Relaxed surfaces of KLa3Sc2Ru4As4O5 (P4/mmm)

Miller indices refer to the conventional cell with roughly a = 4.1 Å, c = 18.8 Å. A slab's termination, or an adsorbate's site, needn't be the most stable one. Unless it was free, the lattice is the bulk crystal's, which may come from another functional.

A (001) slab (8 As, 2 K, 6 La, 10 O, 8 Ru and 4 Sc atoms), relaxed in r2SCAN:
38
Lattice="4.1289 0 0 0 8.2578 0 0 0 34.5486" pbc="T T F"
La 0 0 8.396
As 2.064 2.121 9.312
As 2.064 6.137 9.312
Ru 2.064 0 10.583
Ru 0 2.068 10.616
Ru 2.064 4.129 10.635
Ru 0 6.19 10.616
As 0 0 11.906
As 0 4.129 11.896
La 2.064 2.045 13.446
La 2.064 6.213 13.446
O 0 2.061 14.831
O 2.064 4.129 14.811
O 0 6.197 14.831
O 2.064 0 14.857
Sc 0 0 15.331
Sc 0 4.129 15.306
O 0 0 17.288
K 2.064 2.064 17.274
O 0 4.129 17.261
K 2.064 6.193 17.274
Sc 0 0 19.243
Sc 0 4.129 19.217
O 2.064 0 19.737
O 0 2.068 19.718
O 2.064 4.129 19.692
O 0 6.19 19.718
La 2.064 2.084 21.103
La 2.064 6.174 21.103
As 0 4.129 22.643
As 0 0 22.653
Ru 2.064 0 23.913
Ru 0 2.061 23.932
Ru 0 6.197 23.932
Ru 2.064 4.129 23.966
As 2.064 2.008 25.236
As 2.064 6.25 25.236
La 0 4.129 26.153

A (001) slab (4 As, 1 K, 3 La, 5 O, 4 Ru and 2 Sc atoms), relaxed in r2SCAN with the first 9 atoms held:
19
Lattice="4.1289 0 0 0 4.1289 0 0 0 32.9795" pbc="T T F"
La 2.064 2.064 13.448
O 2.064 0 14.834
O 0 2.064 14.834
Sc 0 0 15.318
O 0 0 17.274
K 2.064 2.064 17.274
Sc 0 0 19.23
O 2.064 0 19.715
O 0 2.064 19.715
La 0 0 8.222
As 2.064 2.064 9.272
Ru 2.064 0 10.557
Ru 0 2.064 10.557
As 0 0 11.901
La 2.064 2.064 21.106
As 0 0 22.62
Ru 2.064 0 23.9
Ru 0 2.064 23.9
As 2.064 2.064 25.142
